Relaxed structures from a DFT study of Hf in place of Al at the 180° domain wall on (10-10) in wurtzite AlN

They can include metastable forms and reference structures, such as a clean host or a free molecule. Learned potentials proposed many of the starting structures, and made any amorphous part.

The defect with the wall at one place (Al215HfN216, charge +1), relaxed in r2SCAN+rVV10:
432
Lattice="14.9181 0 0 0 12.4148 0 -0.0006 1.5534 24.2525" pbc="T T T"
N 2.724 2.243 0.942
Al 4.644 2.243 0.947
N 7.696 2.243 0.942
Al 9.615 2.243 0.947
N 12.668 2.243 0.941
Al 14.588 2.243 0.945
N 2.724 5.346 0.941
Al 4.644 5.346 0.946
N 7.696 5.346 0.942
Al 9.615 5.346 0.947
N 12.667 5.346 0.94
Al 14.587 5.346 0.943
N 2.724 8.45 0.941
Al 4.644 8.45 0.946
Al 9.615 8.45 0.947
N 12.668 8.45 0.941
Al 14.588 8.449 0.944
N 7.696 8.45 0.942
N 2.724 11.554 0.942
Al 4.644 11.554 0.946
N 7.696 11.554 0.942
Al 9.615 11.554 0.947
N 12.668 11.554 0.941
Al 14.588 11.554 0.944
N 0.254 0.691 1.811
Al 2.141 0.691 1.801
N 5.226 0.691 1.815
Al 7.114 0.691 1.803
N 10.198 0.691 1.816
Al 12.086 0.691 1.801
N 0.254 3.796 1.81
Al 2.142 3.795 1.8
N 5.227 3.795 1.814
Al 7.114 3.795 1.803
N 10.198 3.794 1.815
Al 12.085 3.795 1.801
N 0.254 6.897 1.81
Al 2.142 6.897 1.8
N 5.227 6.898 1.814
Al 7.114 6.898 1.803
N 10.198 6.898 1.815
Al 12.085 6.898 1.801
N 0.254 10.001 1.811
Al 2.141 10.002 1.801
N 5.226 10.002 1.814
Al 7.114 10.002 1.803
N 10.198 10.002 1.816
Al 12.086 10.002 1.801
N 2.732 0.692 3.602
Al 4.627 0.692 3.605
N 7.704 0.691 3.603
Al 9.599 0.691 3.606
N 12.677 0.691 3.603
Al 14.572 0.692 3.6
N 2.733 3.796 3.6
Al 4.628 3.796 3.605
N 7.705 3.795 3.603
Al 9.599 3.795 3.606
N 12.677 3.796 3.602
Al 14.572 3.798 3.599
N 2.733 6.897 3.6
Al 4.628 6.897 3.605
N 7.705 6.898 3.603
Al 9.599 6.898 3.606
N 12.677 6.897 3.602
Al 14.572 6.895 3.599
N 2.732 10.001 3.601
Al 4.627 10.001 3.605
N 7.704 10.002 3.603
Al 9.599 10.002 3.606
N 12.677 10.002 3.602
Al 14.572 10 3.599
N 0.246 2.247 4.487
Al 2.146 2.245 4.487
N 5.219 2.243 4.497
Al 7.117 2.243 4.493
N 10.19 2.243 4.5
Al 12.087 2.244 4.49
N 0.245 5.347 4.496
Al 2.145 5.347 4.491
N 5.218 5.346 4.498
Al 7.117 5.346 4.494
N 10.191 5.346 4.5
Al 12.088 5.347 4.493
N 0.246 8.446 4.487
Al 2.146 8.447 4.487
N 5.219 8.45 4.497
Al 7.117 8.45 4.493
Al 12.087 8.449 4.49
N 10.19 8.45 4.5
N 0.246 11.554 4.489
Al 2.145 11.554 4.488
N 5.218 11.554 4.497
Al 7.116 11.554 4.492
N 10.191 11.554 4.5
Al 12.088 11.554 4.49
N 2.733 2.248 6.284
Al 4.63 2.246 6.284
N 7.702 2.244 6.291
Al 9.599 2.245 6.288
N 12.675 2.245 6.288
Al 14.572 2.254 6.268
N 2.731 5.347 6.288
Al 4.629 5.347 6.287
N 7.703 5.347 6.291
Al 9.6 5.347 6.289
N 12.677 5.347 6.29
Al 14.574 5.347 6.284
N 2.733 8.445 6.284
Al 4.63 8.447 6.284
N 7.702 8.45 6.291
Al 9.599 8.448 6.288
N 12.675 8.449 6.288
Al 14.572 8.439 6.268
N 2.73 11.554 6.288
Al 4.629 11.554 6.285
N 7.702 11.554 6.29
Al 9.597 11.554 6.287
N 12.676 11.554 6.29
Al 14.574 11.554 6.271
N 0.248 0.702 7.153
Al 2.147 0.697 7.166
N 5.216 0.692 7.182
Al 7.112 0.692 7.178
N 10.185 0.691 7.189
Al 12.08 0.694 7.171
N 0.244 3.794 7.184
Al 2.143 3.796 7.178
N 5.216 3.795 7.186
Al 7.114 3.796 7.182
N 10.189 3.795 7.188
Al 12.085 3.796 7.18
N 0.244 6.899 7.184
Al 2.143 6.897 7.178
N 5.216 6.898 7.186
Al 7.114 6.898 7.182
N 10.189 6.899 7.188
Al 12.085 6.897 7.18
N 0.248 9.991 7.153
Al 2.147 9.996 7.166
N 5.216 10.002 7.182
Al 7.112 10.002 7.178
N 10.185 10.002 7.189
Al 12.08 10 7.171
Al 14.571 0.725 8.917
Al 14.571 9.968 8.917
N 2.739 0.705 8.966
Al 4.637 0.701 8.97
N 7.688 0.69 8.979
Al 9.584 0.695 8.975
N 12.676 0.69 8.976
N 2.728 3.797 8.976
Al 4.629 3.799 8.975
N 7.702 3.795 8.978
Al 9.599 3.796 8.978
N 12.676 3.793 8.978
Al 14.574 3.8 8.971
N 2.728 6.897 8.976
Al 4.629 6.895 8.975
N 7.702 6.898 8.978
Al 9.599 6.897 8.978
N 12.676 6.9 8.978
Al 14.575 6.893 8.971
N 2.739 9.988 8.966
Al 4.637 9.992 8.97
N 7.688 10.003 8.979
Al 9.584 9.998 8.975
N 12.676 10.003 8.976
N 0.289 11.554 9.733
Al 2.195 11.554 9.817
Al 12.042 11.554 9.829
N 0.243 2.238 9.878
Al 2.146 2.249 9.867
N 5.215 2.247 9.874
Al 7.107 2.247 9.865
N 10.182 2.24 9.878
Al 12.075 2.247 9.863
N 0.242 5.347 9.876
Al 2.141 5.347 9.868
N 5.215 5.347 9.876
Al 7.11 5.347 9.867
N 10.188 5.347 9.876
Al 12.081 5.347 9.865
Al 2.146 8.445 9.867
N 5.215 8.446 9.874
Al 7.107 8.446 9.865
Al 12.075 8.447 9.863
N 0.243 8.455 9.878
N 10.182 8.453 9.878
N 5.19 11.554 9.879
Al 7.095 11.554 9.868
N 10.166 11.554 9.873
N 7.693 2.242 11.664
Al 9.578 2.248 11.674
N 12.682 2.243 11.662
N 2.749 2.26 11.661
Al 4.637 2.257 11.671
Al 14.567 2.309 11.673
N 2.743 5.347 11.662
Al 4.631 5.347 11.675
N 7.709 5.347 11.662
Al 9.594 5.347 11.673
N 12.679 5.347 11.661
Al 14.567 5.347 11.672
N 2.749 8.433 11.661
Al 4.637 8.437 11.671
Al 9.578 8.445 11.674
Al 14.566 8.385 11.673
N 7.693 8.451 11.664
N 12.682 8.45 11.662
N 2.665 11.554 11.67
Al 4.606 11.554 11.675
N 7.689 11.554 11.663
Al 9.577 11.554 11.676
N 12.606 11.554 11.663
Hf 14.644 11.554 11.68
N 0.241 3.82 12.547
Al 2.162 3.807 12.54
N 5.21 3.799 12.545
Al 7.127 3.799 12.537
N 10.174 3.793 12.539
Al 12.089 3.801 12.535
N 0.241 6.873 12.547
Al 2.162 6.887 12.54
N 5.21 6.895 12.545
Al 7.127 6.895 12.537
N 10.174 6.9 12.539
Al 12.089 6.893 12.535
N 5.175 10.004 12.546
Al 7.111 10.002 12.534
N 10.152 9.998 12.545
Al 12.047 9.971 12.543
N 5.175 13.104 12.546
Al 7.111 13.106 12.534
N 10.152 13.11 12.545
Al 12.047 13.138 12.543
N 0.288 0.82 12.613
N 0.288 9.873 12.613
Al 2.226 9.956 12.577
Al 2.226 13.152 12.577
Al 0.337 3.802 14.429
N 2.257 3.794 14.417
Al 5.313 3.799 14.425
N 7.231 3.797 14.412
Al 10.275 3.795 14.422
N 12.199 3.795 14.409
Al 0.337 6.892 14.429
N 2.256 6.9 14.416
Al 5.313 6.895 14.425
N 7.231 6.897 14.412
Al 10.275 6.899 14.422
N 12.199 6.9 14.409
N 2.286 10.001 14.444
Al 5.305 10 14.431
N 7.222 10.001 14.408
Al 10.263 10.003 14.43
N 12.194 10.002 14.407
N 2.286 13.108 14.444
Al 5.305 13.11 14.431
N 7.222 13.108 14.408
Al 10.263 13.106 14.43
N 12.194 13.107 14.407
Al 0.378 9.972 14.489
Al 0.378 13.137 14.489
N 4.733 2.249 15.296
Al 7.806 2.245 15.281
N 9.694 2.244 15.291
Al 12.778 2.246 15.282
Al 2.853 2.259 15.302
N 14.67 2.258 15.31
Al 2.839 5.347 15.286
N 4.726 5.347 15.292
Al 7.811 5.347 15.282
N 9.699 5.347 15.288
Al 12.779 5.347 15.28
N 14.668 5.347 15.295
Al 2.853 8.435 15.302
N 4.733 8.445 15.296
Al 7.806 8.449 15.281
N 9.694 8.45 15.291
Al 12.779 8.448 15.282
N 14.67 8.437 15.31
Al 2.861 11.555 15.31
N 4.738 11.555 15.299
Al 7.8 11.555 15.28
N 9.689 11.555 15.291
Al 12.78 11.554 15.274
N 14.681 11.554 15.277
N 2.246 2.247 17.087
Al 5.328 2.245 17.093
N 7.221 2.243 17.078
Al 10.294 2.245 17.088
N 12.19 2.244 17.075
Al 0.35 2.254 17.105
Al 0.349 5.347 17.093
N 2.245 5.347 17.08
Al 5.325 5.347 17.089
N 7.22 5.347 17.077
Al 10.295 5.347 17.086
N 12.19 5.347 17.075
Al 0.35 8.441 17.105
N 2.246 8.448 17.087
Al 5.329 8.449 17.093
Al 10.294 8.45 17.088
N 7.221 8.451 17.078
N 12.19 8.45 17.075
Al 0.35 11.555 17.098
N 2.245 11.555 17.088
Al 5.33 11.555 17.096
N 7.222 11.555 17.078
Al 10.295 11.555 17.087
N 12.194 11.555 17.069
Al 2.835 3.799 17.982
N 4.733 3.797 17.976
Al 7.807 3.796 17.974
N 9.705 3.796 17.973
Al 12.776 3.797 17.975
N 14.675 3.8 17.983
Al 2.835 6.896 17.982
N 4.733 6.898 17.976
Al 7.807 6.898 17.974
N 9.705 6.898 17.973
Al 12.776 6.898 17.975
N 14.674 6.895 17.983
Al 2.835 10 17.982
N 4.733 10.002 17.976
Al 7.809 10.003 17.974
N 9.707 10.003 17.973
Al 12.776 10.002 17.972
N 14.676 10.002 17.974
Al 2.835 13.109 17.982
N 4.733 13.107 17.976
Al 7.809 13.107 17.974
N 9.707 13.106 17.973
Al 12.776 13.107 17.972
N 14.676 13.107 17.974
Al 0.346 3.798 19.777
N 2.244 3.797 19.77
Al 5.321 3.796 19.773
N 7.218 3.796 19.765
Al 10.291 3.796 19.77
N 12.189 3.796 19.765
Al 0.346 6.897 19.777
N 2.244 6.898 19.77
Al 5.321 6.899 19.773
N 7.218 6.899 19.765
Al 10.291 6.899 19.77
N 12.189 6.899 19.765
Al 0.346 10.003 19.773
N 2.244 10.003 19.769
Al 5.321 10.003 19.773
N 7.219 10.003 19.765
Al 10.292 10.003 19.77
N 12.191 10.004 19.763
Al 0.346 13.107 19.774
N 2.244 13.107 19.769
Al 5.321 13.107 19.773
N 7.219 13.107 19.765
Al 10.292 13.107 19.77
N 12.191 13.106 19.763
Al 2.837 2.245 20.66
N 4.732 2.244 20.662
Al 7.81 2.244 20.657
N 9.704 2.244 20.66
Al 12.781 2.244 20.656
N 14.676 2.244 20.661
Al 2.837 5.347 20.661
N 4.732 5.347 20.662
Al 7.809 5.348 20.657
N 9.704 5.347 20.661
Al 12.78 5.347 20.657
N 14.675 5.347 20.665
Al 2.837 8.45 20.659
N 4.732 8.451 20.661
Al 7.81 8.451 20.656
N 9.704 8.451 20.66
Al 12.78 8.451 20.656
N 14.676 8.451 20.661
Al 2.837 11.555 20.659
N 4.732 11.555 20.661
Al 7.81 11.555 20.657
N 9.705 11.555 20.66
Al 12.781 11.555 20.656
N 14.676 11.555 20.66
N 7.211 2.244 22.448
N 12.182 2.244 22.448
N 7.211 5.348 22.449
N 12.181 5.347 22.449
N 2.237 8.451 22.45
N 7.211 8.451 22.448
N 12.182 8.452 22.447
N 2.237 11.555 22.45
N 7.211 11.555 22.448
N 12.182 11.555 22.447
Al 0.349 2.244 22.461
N 2.237 2.244 22.45
Al 5.323 2.244 22.461
Al 10.295 2.244 22.46
Al 0.349 5.348 22.463
N 2.237 5.348 22.451
Al 5.324 5.348 22.461
Al 10.294 5.347 22.46
Al 0.349 8.451 22.46
Al 5.323 8.451 22.461
Al 10.295 8.451 22.46
Al 0.349 11.555 22.46
Al 5.323 11.555 22.461
Al 10.295 11.555 22.46
Al 2.821 3.796 23.317
N 4.741 3.796 23.322
Al 7.794 3.796 23.317
N 9.713 3.796 23.322
Al 12.765 3.796 23.316
N 14.685 3.795 23.321
Al 2.822 6.9 23.317
N 4.742 6.9 23.322
Al 7.794 6.9 23.316
N 9.713 6.9 23.322
Al 12.765 6.9 23.315
N 14.684 6.9 23.32
Al 2.821 10.003 23.317
N 4.741 10.003 23.322
Al 7.794 10.003 23.316
N 9.713 10.003 23.322
Al 12.765 10.003 23.315
N 14.685 10.003 23.32
Al 2.821 13.107 23.317
N 4.741 13.107 23.322
Al 7.794 13.107 23.316
N 9.713 13.107 23.322
Al 12.765 13.107 23.315
N 14.685 13.107 23.32

The defect with the wall at one place (Al215HfN216, charge +1), relaxed in r2SCAN+rVV10:
432
Lattice="14.9181 0 0 0 12.4148 0 -0.0006 1.5534 24.2525" pbc="T T T"
N 2.724 2.243 0.941
Al 4.644 2.243 0.946
N 7.697 2.243 0.942
Al 9.616 2.243 0.947
N 12.668 2.243 0.942
Al 14.588 2.243 0.945
N 2.725 5.346 0.94
Al 4.644 5.346 0.946
N 7.697 5.346 0.942
Al 9.616 5.346 0.947
N 12.668 5.346 0.94
Al 14.588 5.346 0.943
N 2.724 8.45 0.941
Al 4.644 8.45 0.946
N 7.697 8.45 0.942
Al 9.616 8.45 0.947
N 12.668 8.45 0.941
Al 14.588 8.449 0.944
N 2.724 11.554 0.941
Al 4.644 11.554 0.946
N 7.696 11.554 0.942
Al 9.616 11.554 0.947
N 12.668 11.554 0.941
Al 14.588 11.553 0.944
N 0.254 0.691 1.811
Al 2.142 0.691 1.8
N 5.227 0.691 1.814
Al 7.115 0.691 1.803
N 10.199 0.691 1.816
Al 12.086 0.691 1.802
N 0.254 3.796 1.81
Al 2.142 3.795 1.8
N 5.228 3.795 1.814
Al 7.115 3.795 1.803
N 10.199 3.794 1.815
Al 12.086 3.795 1.801
N 0.254 6.897 1.81
Al 2.142 6.897 1.8
N 5.228 6.898 1.814
Al 7.115 6.898 1.803
N 10.199 6.898 1.815
Al 12.086 6.898 1.801
N 0.254 10.001 1.811
Al 2.142 10.002 1.8
N 5.227 10.002 1.814
Al 7.115 10.002 1.803
N 10.199 10.002 1.816
Al 12.086 10.002 1.802
N 2.733 0.692 3.601
Al 4.628 0.691 3.604
N 7.705 0.691 3.604
Al 9.599 0.691 3.606
N 12.678 0.691 3.603
Al 14.573 0.692 3.6
N 2.734 3.796 3.599
Al 4.629 3.796 3.604
N 7.705 3.795 3.603
Al 9.599 3.795 3.607
N 12.677 3.796 3.602
Al 14.572 3.798 3.599
N 2.734 6.897 3.599
Al 4.629 6.897 3.604
N 7.705 6.898 3.603
Al 9.6 6.898 3.607
N 12.677 6.897 3.602
Al 14.572 6.895 3.599
N 2.733 10.001 3.601
Al 4.628 10.001 3.604
N 7.705 10.002 3.604
Al 9.599 10.002 3.606
N 12.678 10.001 3.603
Al 14.573 10 3.599
N 0.247 2.247 4.487
Al 2.146 2.246 4.487
N 5.22 2.243 4.497
Al 7.118 2.243 4.493
N 10.191 2.243 4.5
Al 12.088 2.244 4.491
N 0.246 5.346 4.497
Al 2.146 5.346 4.491
N 5.219 5.346 4.498
Al 7.118 5.347 4.495
N 10.191 5.346 4.501
Al 12.089 5.346 4.494
N 0.247 8.446 4.487
Al 2.146 8.447 4.487
N 5.22 8.449 4.497
Al 7.118 8.449 4.493
Al 12.088 8.449 4.491
N 10.191 8.45 4.5
N 0.247 11.554 4.488
Al 2.146 11.554 4.487
N 5.218 11.554 4.497
Al 7.117 11.554 4.493
N 10.191 11.554 4.5
Al 12.089 11.554 4.491
N 2.734 2.248 6.283
Al 4.631 2.246 6.284
N 7.703 2.244 6.291
Al 9.599 2.245 6.288
N 12.676 2.245 6.289
Al 14.573 2.254 6.268
N 2.731 5.347 6.288
Al 4.63 5.347 6.286
N 7.704 5.347 6.292
Al 9.601 5.346 6.289
N 12.677 5.347 6.292
Al 14.574 5.347 6.285
N 2.734 8.445 6.283
Al 4.631 8.447 6.284
N 7.703 8.45 6.291
Al 9.599 8.448 6.288
N 12.676 8.448 6.289
Al 14.573 8.439 6.268
N 2.731 11.554 6.287
Al 4.63 11.554 6.284
N 7.703 11.554 6.29
Al 9.598 11.554 6.287
N 12.677 11.554 6.291
Al 14.575 11.554 6.271
N 0.248 0.702 7.152
Al 2.148 0.698 7.165
N 5.217 0.692 7.181
Al 7.113 0.692 7.179
N 10.186 0.691 7.189
Al 12.081 0.694 7.173
N 0.245 3.794 7.185
Al 2.144 3.797 7.178
N 5.217 3.795 7.186
Al 7.115 3.796 7.183
N 10.19 3.794 7.189
Al 12.086 3.796 7.182
N 0.245 6.899 7.185
Al 2.144 6.897 7.178
N 5.217 6.898 7.186
Al 7.115 6.897 7.183
N 10.19 6.899 7.189
Al 12.086 6.897 7.182
N 0.249 9.991 7.153
Al 2.148 9.995 7.165
N 5.217 10.001 7.181
Al 7.113 10.002 7.179
N 10.186 10.002 7.189
Al 12.081 10 7.173
Al 14.57 0.726 8.915
Al 14.57 9.967 8.915
N 2.74 0.706 8.964
Al 4.638 0.702 8.968
N 7.689 0.69 8.979
Al 9.584 0.695 8.974
N 12.677 0.69 8.977
N 2.728 3.797 8.976
Al 4.628 3.799 8.974
N 7.702 3.795 8.979
Al 9.598 3.796 8.977
N 12.677 3.793 8.98
Al 14.574 3.8 8.971
N 2.728 6.896 8.976
Al 4.628 6.895 8.974
N 7.702 6.898 8.979
Al 9.598 6.897 8.977
N 12.677 6.901 8.98
Al 14.574 6.893 8.971
N 2.74 9.988 8.964
Al 4.638 9.992 8.968
N 7.689 10.003 8.98
Al 9.584 9.998 8.974
N 12.677 10.003 8.977
N 0.291 11.554 9.728
Al 2.198 11.554 9.816
Al 12.046 11.554 9.836
N 0.243 2.237 9.879
Al 2.15 2.249 9.869
N 5.215 2.247 9.873
Al 7.11 2.247 9.871
N 10.183 2.24 9.878
Al 12.079 2.246 9.871
N 0.243 5.347 9.877
Al 2.144 5.347 9.873
N 5.215 5.347 9.876
Al 7.113 5.347 9.873
N 10.189 5.347 9.876
Al 12.084 5.347 9.872
Al 2.15 8.444 9.869
N 5.215 8.446 9.873
Al 7.11 8.446 9.871
Al 12.079 8.447 9.871
N 0.243 8.456 9.879
N 10.183 8.453 9.878
N 5.19 11.554 9.879
Al 7.099 11.554 9.874
N 10.168 11.554 9.872
N 7.689 2.242 11.668
Al 9.585 2.248 11.668
N 12.676 2.243 11.669
N 2.741 2.26 11.662
Al 4.639 2.255 11.665
Al 14.571 2.308 11.67
N 2.735 5.347 11.665
Al 4.633 5.347 11.669
N 7.701 5.347 11.667
Al 9.598 5.347 11.668
N 12.674 5.347 11.666
Al 14.572 5.347 11.67
N 2.741 8.434 11.662
Al 4.639 8.438 11.665
Al 9.585 8.446 11.668
Al 14.57 8.386 11.67
N 7.689 8.452 11.668
N 12.676 8.451 11.669
N 2.651 11.554 11.669
Al 4.608 11.554 11.67
N 7.686 11.554 11.668
Al 9.585 11.554 11.67
N 12.606 11.554 11.668
Hf 14.649 11.554 11.67
N 0.292 0.816 12.642
N 0.249 3.819 12.575
Al 2.146 3.807 12.565
N 5.217 3.798 12.569
Al 7.11 3.798 12.563
N 10.184 3.794 12.564
Al 12.076 3.801 12.563
N 0.249 6.875 12.575
Al 2.146 6.887 12.565
N 5.217 6.896 12.569
Al 7.11 6.895 12.563
N 10.185 6.9 12.564
Al 12.076 6.892 12.563
N 0.292 9.877 12.642
Al 2.197 9.954 12.591
N 5.191 10.005 12.565
Al 7.097 10.003 12.56
N 10.168 9.999 12.567
Al 12.043 9.971 12.578
N 5.191 13.103 12.565
Al 7.097 13.105 12.56
N 10.168 13.11 12.567
Al 12.043 13.137 12.578
Al 2.197 13.154 12.591
N 2.738 3.796 14.357
Al 4.629 3.798 14.37
N 7.71 3.796 14.354
Al 9.595 3.797 14.367
N 12.683 3.795 14.352
Al 14.572 3.804 14.378
N 2.738 6.898 14.357
Al 4.629 6.896 14.37
N 7.71 6.898 14.354
Al 9.595 6.897 14.367
N 12.683 6.899 14.352
Al 14.572 6.89 14.378
N 2.748 9.997 14.376
Al 4.636 9.999 14.382
N 7.697 10.002 14.352
Al 9.582 10.001 14.372
N 12.684 10.001 14.353
Al 14.567 9.969 14.434
N 2.748 13.111 14.376
Al 4.636 13.109 14.382
N 7.697 13.107 14.352
Al 9.582 13.108 14.372
N 12.684 13.108 14.353
Al 14.567 13.139 14.433
N 5.209 2.248 15.233
Al 7.127 2.247 15.228
N 10.177 2.242 15.228
Al 2.161 2.254 15.244
Al 12.093 2.251 15.23
N 0.237 5.347 15.24
Al 2.157 5.347 15.233
N 5.208 5.347 15.232
Al 7.128 5.347 15.227
N 10.182 5.347 15.228
Al 12.099 5.347 15.227
Al 2.161 8.44 15.244
N 5.209 8.446 15.233
Al 7.127 8.447 15.228
Al 12.093 8.443 15.23
N 10.177 8.452 15.228
N 0.238 11.554 15.226
Al 2.167 11.554 15.237
N 5.208 11.554 15.235
Al 7.125 11.554 15.229
N 10.175 11.554 15.226
Al 12.091 11.554 15.227
N 0.239 2.265 15.26
N 0.238 8.429 15.26
N 2.26 2.245 17.114
Al 5.31 2.245 17.116
N 7.23 2.244 17.102
Al 10.277 2.244 17.113
N 12.199 2.244 17.101
Al 0.342 2.252 17.135
Al 0.337 5.347 17.121
N 2.257 5.347 17.107
Al 5.31 5.347 17.113
N 7.23 5.347 17.101
Al 10.28 5.347 17.111
N 12.201 5.347 17.101
Al 0.342 8.442 17.135
N 2.26 8.449 17.114
Al 5.31 8.449 17.116
N 7.23 8.451 17.102
Al 10.277 8.45 17.113
N 12.199 8.45 17.101
Al 0.339 11.555 17.121
N 2.255 11.555 17.107
Al 5.312 11.555 17.117
N 7.231 11.555 17.102
Al 10.277 11.555 17.112
N 12.2 11.555 17.097
Al 2.842 3.798 17.976
N 4.728 3.796 17.979
Al 7.81 3.796 17.968
N 9.698 3.796 17.976
Al 12.781 3.797 17.97
N 14.669 3.8 17.988
Al 2.842 6.896 17.976
N 4.728 6.898 17.979
Al 7.81 6.898 17.968
N 9.698 6.899 17.976
Al 12.781 6.898 17.97
N 14.669 6.895 17.988
Al 2.841 10.003 17.974
N 4.727 10.003 17.978
Al 7.81 10.002 17.969
N 9.698 10.003 17.976
Al 12.78 10.002 17.968
N 14.67 10.003 17.977
Al 2.841 13.107 17.974
N 4.727 13.107 17.978
Al 7.81 13.107 17.969
N 9.698 13.106 17.976
Al 12.78 13.107 17.968
N 14.67 13.107 17.977
Al 0.35 3.798 19.783
N 2.246 3.797 19.769
Al 5.324 3.796 19.777
N 7.219 3.796 19.765
Al 10.294 3.796 19.775
N 12.19 3.796 19.765
Al 0.349 6.897 19.783
N 2.246 6.898 19.769
Al 5.324 6.899 19.777
N 7.22 6.899 19.765
Al 10.294 6.899 19.775
N 12.19 6.899 19.765
Al 0.349 10.003 19.778
N 2.245 10.003 19.767
Al 5.324 10.003 19.776
N 7.219 10.003 19.764
Al 10.294 10.003 19.774
N 12.191 10.003 19.763
Al 0.349 13.106 19.778
N 2.245 13.106 19.767
Al 5.324 13.107 19.777
N 7.219 13.107 19.765
Al 10.294 13.107 19.775
N 12.191 13.107 19.763
Al 2.836 2.244 20.657
N 4.732 2.244 20.661
Al 7.809 2.244 20.655
N 9.705 2.244 20.66
Al 12.78 2.244 20.655
N 14.677 2.243 20.662
Al 2.837 5.347 20.659
N 4.733 5.347 20.662
Al 7.809 5.347 20.655
N 9.704 5.347 20.66
Al 12.78 5.347 20.656
N 14.676 5.347 20.666
Al 2.837 8.451 20.657
N 4.732 8.451 20.661
Al 7.809 8.451 20.655
N 9.705 8.451 20.66
Al 12.78 8.451 20.654
N 14.677 8.452 20.661
Al 2.836 11.555 20.657
N 4.732 11.555 20.661
Al 7.809 11.555 20.655
N 9.705 11.555 20.66
Al 12.78 11.555 20.654
N 14.676 11.555 20.661
N 2.238 2.244 22.45
N 7.211 2.244 22.448
N 12.183 2.244 22.448
N 7.212 5.348 22.449
N 12.182 5.347 22.449
N 2.238 8.451 22.449
N 7.212 8.451 22.448
N 12.183 8.452 22.447
N 2.238 11.555 22.449
N 7.211 11.555 22.448
N 12.183 11.555 22.448
Al 0.35 2.244 22.462
Al 5.324 2.244 22.461
Al 10.296 2.244 22.461
Al 0.351 5.348 22.464
N 2.238 5.348 22.451
Al 5.325 5.348 22.462
Al 10.295 5.348 22.461
Al 0.35 8.452 22.461
Al 5.324 8.451 22.461
Al 10.296 8.451 22.46
Al 0.35 11.555 22.461
Al 5.324 11.555 22.461
Al 10.296 11.555 22.461
Al 2.822 3.796 23.316
N 4.742 3.796 23.322
Al 7.794 3.796 23.316
N 9.714 3.795 23.322
Al 12.766 3.796 23.316
N 14.686 3.795 23.321
Al 2.822 6.9 23.316
N 4.742 6.9 23.321
Al 7.794 6.9 23.316
N 9.714 6.9 23.322
Al 12.765 6.9 23.315
N 14.685 6.9 23.32
Al 2.822 10.003 23.316
N 4.742 10.003 23.321
Al 7.794 10.003 23.316
N 9.714 10.003 23.322
Al 12.766 10.003 23.315
N 14.686 10.003 23.32
Al 2.822 13.107 23.316
N 4.742 13.107 23.321
Al 7.794 13.107 23.316
N 9.714 13.107 23.322
Al 12.766 13.107 23.315
N 14.685 13.107 23.321
